Relaxed point defects in NiSn (P63/mmc)

Each is one defect in a periodic cell, named by the atoms that it adds and removes. Nearby atoms may have rearranged, and its site needn't be the most stable one. Unless it was free, the lattice is the bulk crystal's, which may come from another functional.

One interstitial H atom (HNi16Sn16), relaxed in r2SCAN with the lattice free:
33
Lattice="3.9814 6.829 0 3.9814 -6.829 0 0 0 -10.0808" pbc="T T T"
Sn 3.841 -4.594 -8.833
Sn 1.996 -1.11 -8.833
Sn 5.977 -1.143 -8.833
Sn 4.132 2.235 -8.833
H 1.996 2.466 -8.833
Ni 3.993 -0.008 -7.569
Ni 1.996 3.384 -7.559
Ni 3.981 6.821 -7.569
Ni 1.996 -3.377 -7.55
Sn 3.994 -2.286 -6.306
Sn 1.996 1.102 -6.288
Sn 5.977 1.127 -6.287
Sn 3.979 4.543 -6.306
Ni 1.996 3.402 -5.058
Ni 1.996 -3.414 -5.048
Ni 3.992 -0.009 -5.048
Ni 3.981 6.82 -5.048
Sn 3.988 -4.548 -3.793
Sn 1.996 -1.131 -3.793
Sn 5.977 -1.148 -3.793
Sn 3.985 2.281 -3.793
Ni 1.996 -3.414 -2.537
Ni 3.992 -0.009 -2.537
Ni 1.996 3.402 -2.527
Ni 3.981 6.82 -2.537
Sn 3.994 -2.286 -1.28
Sn 1.996 1.102 -1.298
Sn 5.977 1.127 -1.298
Sn 3.979 4.543 -1.28
Ni 1.996 -3.377 -0.036
Ni 3.993 -0.008 -0.016
Ni 1.996 3.384 -0.026
Ni 3.981 6.821 -0.016
